Relaxed structures: MnC4N6

In MnC4N6, one N atom in 24 (next to 1 C) was replaced by O or P. All runs used one cell of 44 atoms, in which the atoms and the lattice relaxed.

MnC4N6 (P42/mnm), spin-polarized, not the ground state, relaxed in HSE06:
{"group": "P4_2/mnm", "cell": {"a": 7.134, "c": 7.483}, "sites": [["C", "8j", 0.1997, 0.8003, 0.3502], ["Mn", "2a", 0, 0, 0], ["N", "4f", 0.2347, 0.2347, 0], ["N", "8j", 0.1481, 0.8519, 0.212]]}

MnC4N6 (P42/mnm), spin-polarized, not the ground state, relaxed in r2SCAN:
{"group": "P4_2/mnm", "cell": {"a": 6.948, "c": 7.541}, "sites": [["C", "8j", 0.1981, 0.8019, 0.3496], ["Mn", "2a", 0, 0, 0], ["N", "4f", 0.2371, 0.2371, 0], ["N", "8j", 0.1506, 0.8494, 0.2082]]}

MnC4N6 (P42/mnm), spin-polarized, not the ground state, relaxed in r2SCAN+rVV10:
{"group": "P4_2/mnm", "cell": {"a": 6.815, "c": 7.582}, "sites": [["C", "8j", 0.1975, 0.8025, 0.3495], ["Mn", "2a", 0, 0, 0], ["N", "4f", 0.238, 0.238, 0], ["N", "8j", 0.1525, 0.8475, 0.207]]}

MnC4N6 (P42/mnm), spin-polarized, not the ground state, relaxed in PBE0:
{"group": "P4_2/mnm", "cell": {"a": 7.137, "c": 7.483}, "sites": [["C", "8j", 0.1997, 0.8003, 0.3502], ["Mn", "2a", 0, 0, 0], ["N", "4f", 0.2347, 0.2347, 0], ["N", "8j", 0.148, 0.852, 0.2122]]}

O substituting for N (next to 1 C) in MnC4N6 (P42/mnm), 1 in 24, spin-polarized, not the ground state, relaxed in HSE06:
44
Lattice="-7.113 7.113 0 -7.0455 -7.0455 0.0499 7.0515 -0.0615 7.4766" pbc="T T T"
N -5.296 -5.296 0.043
Mn -7.079 0.034 0.029
Mn -6.969 -6.969 0.088
N -1.677 -1.677 0.062
N -8.734 -1.621 0.052
C -4.677 -4.677 1.051
C -4.945 2.168 1.08
C -2.169 -2.169 1.157
C -9.187 -2.074 1.185
N -6.021 -1.011 1.632
N -8.124 1.092 1.632
N -1.059 1.065 1.596
N -6.048 6.054 1.596
N -4.577 2.536 2.113
O -4.79 -4.79 2.244
N -2.569 -2.569 2.168
N -9.537 -2.424 2.231
C -1.421 1.423 2.635
C -5.69 5.692 2.635
C -5.677 -1.398 2.667
C -8.511 1.436 2.667
Mn -3.561 3.552 3.748
N -1.895 -5.236 3.788
Mn -3.553 -3.553 3.79
N -5.236 -1.895 3.788
N -1.89 1.882 3.76
N -5.231 5.223 3.76
C -1.415 -5.69 4.913
C -5.69 -1.415 4.913
C 1.4 -1.441 4.882
C -1.441 1.4 4.882
N 2.416 2.416 5.255
N -4.66 2.453 5.261
N -2.517 -2.517 5.375
N -2.527 4.586 5.35
N -1.036 -6.046 5.947
N 1.021 -1.093 5.919
N -6.046 -1.036 5.947
N -1.093 1.021 5.919
C -4.969 2.144 6.333
C 2.074 2.074 6.307
C -2.152 -2.152 6.412
C -2.182 4.931 6.399
N 1.629 1.629 7.444

O substituting for N (next to 1 C) in MnC4N6 (P42/mnm), 1 in 24, spin-polarized, not the ground state, relaxed in PBE0:
44
Lattice="-7.1127 7.1127 0 -7.0451 -7.0451 0.053 7.0494 -0.0632 7.4736" pbc="T T T"
N -5.296 -5.296 0.048
Mn -7.079 0.034 0.031
Mn -6.969 -6.969 0.092
N -1.673 -1.673 0.062
N -8.732 -1.62 0.055
C -4.676 -4.676 1.054
C -4.947 2.165 1.08
C -2.166 -2.166 1.157
C -9.186 -2.074 1.187
N -6.019 -1.009 1.634
N -8.122 1.094 1.634
N -1.058 1.067 1.597
N -6.046 6.055 1.597
N -4.579 2.534 2.112
O -4.789 -4.789 2.248
N -2.568 -2.568 2.166
N -9.537 -2.424 2.232
C -1.424 1.423 2.635
C -5.69 5.689 2.635
C -5.676 -1.399 2.668
C -8.511 1.437 2.668
Mn -3.563 3.55 3.747
N -1.897 -5.234 3.789
Mn -3.553 -3.553 3.789
N -5.234 -1.897 3.789
N -1.894 1.881 3.759
N -5.232 5.218 3.759
C -1.417 -5.689 4.913
C -5.689 -1.417 4.913
C 1.398 -1.445 4.881
C -1.445 1.398 4.881
N 2.415 2.415 5.254
N -4.662 2.45 5.263
N -2.529 4.584 5.349
N -2.517 -2.517 5.376
N -1.038 -6.047 5.946
N 1.017 -1.097 5.917
N -6.047 -1.038 5.946
N -1.097 1.017 5.917
C -4.971 2.142 6.333
C 2.071 2.071 6.304
C -2.152 -2.152 6.411
C -2.182 4.931 6.397
N 1.625 1.625 7.44

P substituting for N (next to 1 C) in MnC4N6 (P42/mnm), 1 in 24, spin-polarized, not the ground state, relaxed in HSE06:
44
Lattice="-7.0763 7.0763 0 -7.2719 -7.2719 -0.3017 7.3382 0.2618 7.6474" pbc="T T T"
N -5.354 1.722 0.002
C -9.285 -2.208 0.838
C -2.281 -2.281 0.877
C -5.41 -5.41 0.954
C -4.938 2.139 1.167
N -5.998 -1.038 1.431
N -8.115 1.078 1.431
N -1.289 0.825 1.571
N -6.251 5.787 1.571
N -9.72 -2.643 1.817
N -2.638 -2.638 1.918
N -4.596 2.481 2.218
P -5.174 -5.174 2.477
C -5.587 -1.372 2.46
C -8.448 1.49 2.46
C -1.499 1.304 2.604
C -5.772 5.577 2.604
N -1.782 -5.076 3.588
N -5.076 -1.782 3.588
N -1.815 1.895 3.721
Mn -3.49 3.586 3.748
N -5.182 5.261 3.721
Mn -3.277 -3.277 3.781
C -1.381 -5.625 4.702
C -5.625 -1.381 4.702
C 1.557 -1.228 4.831
C -1.228 1.557 4.831
N -2.154 -2.154 5.192
N -2.373 4.703 5.247
N -4.279 -4.279 5.35
N -4.512 2.564 5.351
N -1.074 -6.048 5.734
N -6.048 -1.074 5.734
N 1.319 -0.758 5.864
N -0.758 1.319 5.864
C -1.831 -1.831 6.258
C -4.948 2.128 6.334
C -2.009 5.067 6.283
C 2.533 2.533 6.608
N -1.417 -1.417 7.415
N -5.481 1.595 7.385
N -1.552 5.524 7.413
Mn 0.291 0.291 7.479
Mn 0.151 7.227 7.63

P substituting for N (next to 1 C) in MnC4N6 (P42/mnm), 1 in 24, spin-polarized, not the ground state, relaxed in PBEsol:
44
Lattice="-6.8902 6.8902 0 -6.9625 -6.9625 -0.3354 7.1005 0.2103 7.6399" pbc="T T T"
N -5.424 -5.424 -0.164
Mn -0.071 -0.071 0.002
N -5.188 1.703 0.057
C -9.007 -2.117 0.706
C -2.231 -2.231 0.817
C -5.139 -5.139 1.076
C -4.816 2.074 1.252
N -5.858 -1.03 1.353
N -7.92 1.033 1.353
N -1.272 0.805 1.517
N -6.086 5.618 1.517
N -9.419 -2.529 1.721
N -2.605 -2.605 1.862
C -5.448 -1.3 2.418
C -8.19 1.443 2.418
N -4.531 2.359 2.353
P -4.992 -4.992 2.642
C -1.44 1.275 2.579
C -5.615 5.45 2.579
N -1.66 -4.924 3.557
N -4.924 -1.66 3.557
Mn -3.2 -3.2 3.688
N -1.735 1.859 3.706
Mn -3.378 3.512 3.736
N -5.032 5.155 3.706
C -1.226 -5.398 4.691
C -5.398 -1.226 4.691
C 1.548 -1.151 4.827
C -1.151 1.548 4.827
N -2.043 -2.043 4.977
N -2.218 4.673 5.09
N -4.069 -4.069 5.321
N -4.286 2.605 5.387
N -0.901 -5.741 5.763
N -5.741 -0.901 5.763
N 1.347 -0.694 5.889
N -0.694 1.347 5.889
C -1.763 -1.763 6.085
C -1.924 4.966 6.187
C -4.694 2.196 6.41
C 2.456 2.456 6.651
N -1.386 -1.386 7.268
Mn 0.269 0.269 7.445
N -1.531 5.359 7.364

P substituting for N (next to 1 C) in MnC4N6 (P42/mnm), 1 in 24, spin-polarized, not the ground state, relaxed in r2SCAN:
44
Lattice="-6.9154 6.9154 0 -6.9849 -6.9849 -0.3765 7.1463 0.2309 7.6836" pbc="T T T"
N -5.446 -5.446 -0.141
Mn -0.086 -0.086 0.004
N -5.2 1.715 0.074
C -9.058 -2.143 0.621
C -2.239 -2.239 0.738
C -5.169 -5.169 1.099
C -4.853 2.062 1.281
N -5.872 -1.048 1.359
N -7.964 1.043 1.359
N -1.329 0.778 1.547
N -6.137 5.586 1.547
N -9.483 -2.568 1.615
N -2.606 -2.606 1.779
C -5.446 -1.29 2.414
C -8.206 1.47 2.414
N -4.602 2.313 2.39
C -1.485 1.248 2.601
C -5.667 5.43 2.601
P -5.033 -5.033 2.658
N -1.629 -4.895 3.546
N -4.895 -1.629 3.546
Mn -3.171 -3.171 3.673
N -1.771 1.844 3.722
Mn -3.397 3.518 3.744
N -5.071 5.144 3.722
C -1.186 -5.365 4.677
C -5.365 -1.186 4.677
C 1.558 -1.161 4.833
C -1.161 1.558 4.833
N -1.961 -1.961 4.939
N -2.182 4.733 5.065
N -4.019 -4.019 5.391
N -4.273 2.642 5.48
N -0.86 -5.694 5.744
N -5.694 -0.86 5.744
N 1.391 -0.685 5.884
N -0.685 1.391 5.884
C -1.719 -1.719 6.056
C -1.9 5.015 6.16
C -4.684 2.232 6.492
C 2.513 2.513 6.739
N -1.367 -1.367 7.253
N -1.511 5.405 7.337
Mn 0.296 0.296 7.466

P substituting for N (next to 1 C) in MnC4N6 (P42/mnm), 1 in 24, spin-polarized, not the ground state, relaxed in r2SCAN+rVV10:
44
Lattice="-6.7865 6.7865 0 -6.7216 -6.7216 -0.4693 6.9932 0.2067 7.678" pbc="T T T"
N -5.188 -5.188 -0.05
Mn -0.063 -0.063 0.018
N -5.065 1.722 0.156
C -8.868 -2.082 0.382
C -2.199 -2.199 0.551
C -4.961 -4.961 1.205
N -5.786 -1.075 1.297
N -7.861 1 1.297
C -4.792 1.995 1.397
N -1.378 0.718 1.534
N -6.069 5.408 1.534
N -2.575 -2.575 1.585
N -2.578 4.209 1.841
C -5.313 -1.226 2.35
C -8.013 1.473 2.35
N -4.629 2.157 2.541
C -1.495 1.189 2.594
C -5.598 5.292 2.594
P -4.889 -4.889 2.776
N -1.484 -4.699 3.469
Mn -3.03 -3.03 3.547
N -4.699 -1.484 3.469
N -1.759 1.796 3.713
Mn -3.32 3.466 3.713
N -4.99 5.028 3.713
C -0.991 -5.095 4.605
C -5.095 -0.991 4.605
N -1.74 -1.74 4.66
C 1.573 -1.113 4.816
C -1.113 1.573 4.816
N -1.994 4.793 4.83
N -3.749 -3.749 5.402
N -4.026 2.76 5.583
N -0.627 -5.342 5.683
N -5.342 -0.627 5.683
C -1.583 -1.583 5.809
N 1.478 -0.611 5.864
N -0.611 1.478 5.864
C -1.784 5.003 5.959
C -4.436 2.35 6.595
C 2.519 2.519 6.843
N -1.304 -1.304 7.041
N -1.462 5.324 7.174
Mn 0.316 0.316 7.417

P substituting for N (next to 1 C) in MnC4N6 (P42/mnm), 1 in 24, spin-polarized, not the ground state, relaxed in PBE0:
44
Lattice="-7.0746 7.0746 0 -7.2714 -7.2714 -0.3032 7.3379 0.2632 7.6471" pbc="T T T"
N -5.354 1.721 0.001
C -9.282 -2.208 0.837
C -2.28 -2.28 0.876
C -5.412 -5.412 0.953
C -4.937 2.137 1.166
N -5.996 -1.038 1.431
N -8.112 1.079 1.431
N -1.289 0.824 1.572
N -6.25 5.785 1.572
N -9.719 -2.644 1.814
N -2.638 -2.638 1.915
N -4.595 2.479 2.216
P -5.173 -5.173 2.473
C -5.584 -1.372 2.459
C -8.447 1.491 2.459
C -1.5 1.304 2.604
C -5.77 5.575 2.604
N -1.783 -5.073 3.587
N -5.073 -1.783 3.587
N -1.816 1.896 3.721
Mn -3.489 3.585 3.748
N -5.179 5.259 3.721
Mn -3.274 -3.274 3.781
C -1.382 -5.623 4.7
C -5.623 -1.382 4.7
C 1.558 -1.228 4.831
C -1.228 1.558 4.831
N -2.151 -2.151 5.192
N -2.372 4.703 5.246
N -4.277 -4.277 5.349
N -4.511 2.564 5.352
N -1.076 -6.048 5.731
N -6.048 -1.076 5.731
N 1.32 -0.757 5.862
N -0.757 1.32 5.862
C -1.827 -1.827 6.258
C -4.949 2.126 6.333
C -2.007 5.067 6.281
C 2.534 2.534 6.608
N -1.413 -1.413 7.415
N -5.484 1.591 7.383
N -1.55 5.524 7.411
Mn 0.293 0.293 7.478
Mn 0.152 7.226 7.629
